Relaxed structures: Fm-3m BaF2(111) on P-3m1 La2O3(0001)

3 cells of BaF2(111) on 4 of La2O3(0001), with [11-2] along [11-20]; the film is strained by +4.1% and +4.1% in the plane and −3.2% along its normal. The learned potential PET-MAD placed the film on the substrate, for up to three pairs of terminations. DFT then relaxed up to 6 Å on each side of the interface, with the rest of the substrate held and the rest of the film rigid, and the same atoms of each slab alone.

The interface (18 Ba, 36 F, 24 La and 36 O atoms), relaxed in r2SCAN+rVV10:
114
Lattice="7.8482 0 0 -3.9241 6.7967 0 0 0 50.4" pbc="T T F"
O -0.001 2.262 6.582
O 3.923 2.262 6.582
O -1.963 5.66 6.582
O 1.961 5.66 6.582
La 1.959 1.127 7.21
La 5.883 1.127 7.21
La -0.003 4.525 7.21
La 3.921 4.525 7.21
O 0.003 0.007 8.745
O 3.927 0.007 8.745
O -1.959 3.405 8.745
O 1.965 3.405 8.745
La -0.003 2.263 10.239
La 3.921 2.263 10.239
La -1.965 5.662 10.239
La 1.959 5.662 10.239
O 1.964 1.134 10.912
O 5.888 1.134 10.912
O 0.002 4.532 10.912
O 3.926 4.532 10.912
O 0 2.266 12.678
O 3.924 2.266 12.678
O -1.962 5.664 12.678
O 1.962 5.664 12.678
La 1.962 1.133 13.336
La 5.886 1.133 13.336
La 0 4.531 13.336
La 3.924 4.531 13.336
O 0 0 14.827
O 3.924 0 14.827
O -1.962 3.398 14.827
O 1.962 3.398 14.827
La 0 2.266 16.317
La 3.924 2.266 16.317
La -1.962 5.664 16.317
La 1.962 5.664 16.317
O 1.962 1.133 16.976
O 5.886 1.133 16.976
O 0 4.531 16.976
O 3.924 4.531 16.976
O -1.962 5.664 18.649
O -0.026 2.231 18.831
O 3.967 2.259 18.83
O 1.947 5.703 18.832
La 1.991 1.085 19.407
La -0.057 4.529 19.408
La 3.951 4.579 19.408
La 5.885 1.133 19.535
O 0.38 0.021 20.906
O 5.682 3.716 20.902
O -0.17 6.458 20.904
O 1.966 3.396 21.162
O 5.885 1.134 22.324
La -1.959 5.662 22.421
La 0.217 2.02 22.513
La 4.027 2.573 22.518
La 1.647 5.598 22.512
O 2.388 1.115 23.282
O -0.222 4.171 23.277
O 3.73 4.899 23.273
F 0.149 1.198 24.88
F 4.746 2.94 24.91
F 0.991 6.038 24.892
Ba 3.285 1.075 25.887
Ba -0.68 3.403 25.885
Ba 3.323 5.651 25.879
F 1.968 3.376 26.642
F -1.947 5.65 26.619
F 5.894 1.118 26.842
F 3.239 1.101 28.548
F -0.631 3.422 28.547
F 3.316 5.609 28.545
Ba 1.975 3.377 29.338
Ba 5.899 1.111 29.367
Ba -1.95 5.643 29.361
F 0.667 1.11 30.169
F 4.591 3.376 30.169
F 0.667 5.642 30.169
F 5.9 1.112 31.982
F 1.976 3.378 31.982
F -1.948 5.644 31.982
Ba 0.668 1.112 32.795
Ba 4.592 3.377 32.795
Ba 0.668 5.643 32.795
F 3.283 1.11 33.607
F -0.641 3.376 33.607
F 3.283 5.642 33.607
F 0.668 1.112 35.421
F 4.592 3.378 35.421
F 0.668 5.644 35.421
Ba 3.284 1.112 36.234
Ba -0.64 3.377 36.234
Ba 3.284 5.643 36.234
F 5.899 1.11 37.046
F 1.975 3.376 37.046
F -1.949 5.642 37.046
F 3.284 1.112 38.859
F -0.64 3.378 38.859
F 3.284 5.644 38.859
Ba 5.892 1.111 39.686
Ba 1.968 3.377 39.686
Ba -1.956 5.642 39.686
F 0.667 1.112 40.512
F 4.591 3.377 40.512
F 0.667 5.643 40.512
F 5.9 1.107 42.292
F 1.976 3.373 42.292
F -1.948 5.639 42.292
Ba 0.664 1.104 43.107
Ba 4.588 3.37 43.107
Ba 0.663 5.635 43.107
F 3.285 1.106 43.803
F -0.639 3.372 43.803
F 3.285 5.637 43.803

The strained slab of Fm-3m BaF2(111) alone (18 Ba and 36 F atoms), relaxed in r2SCAN+rVV10:
54
Lattice="7.8482 0 0 -3.9241 6.7967 0 0 0 32" pbc="T T F"
F 0.672 1.108 6.713
F 4.596 3.374 6.713
F 0.672 5.639 6.713
Ba 3.287 1.106 7.409
Ba -0.638 3.372 7.409
Ba 3.287 5.638 7.409
F 5.902 1.105 8.223
F 1.978 3.371 8.223
F -1.946 5.637 8.223
F 3.288 1.107 10.002
F -0.636 3.373 10.002
F 3.288 5.638 10.002
Ba 5.903 1.105 10.829
Ba 1.979 3.371 10.829
Ba -1.946 5.636 10.829
F 0.671 1.105 11.653
F 4.595 3.371 11.653
F 0.671 5.636 11.653
F 5.904 1.107 13.467
F 1.98 3.373 13.467
F -1.944 5.638 13.467
Ba 0.672 1.107 14.28
Ba 4.596 3.372 14.28
Ba 0.672 5.638 14.28
F 3.287 1.105 15.092
F -0.637 3.371 15.092
F 3.287 5.636 15.092
F 0.672 1.107 16.906
F 4.596 3.373 16.906
F 0.672 5.638 16.906
Ba 3.288 1.107 17.718
Ba -0.636 3.372 17.718
Ba 3.288 5.638 17.718
F 5.903 1.105 18.53
F 1.979 3.371 18.53
F -1.945 5.636 18.53
F 3.288 1.107 20.344
F -0.636 3.373 20.344
F 3.288 5.638 20.344
Ba 5.896 1.106 21.171
Ba 1.972 3.371 21.171
Ba -1.952 5.637 21.171
F 0.671 1.106 21.997
F 4.595 3.372 21.997
F 0.671 5.637 21.997
F 5.904 1.102 23.777
F 1.98 3.368 23.777
F -1.944 5.633 23.777
Ba 0.668 1.099 24.591
Ba 4.592 3.364 24.591
Ba 0.668 5.63 24.591
F 3.289 1.101 25.288
F -0.635 3.366 25.288
F 3.289 5.632 25.288
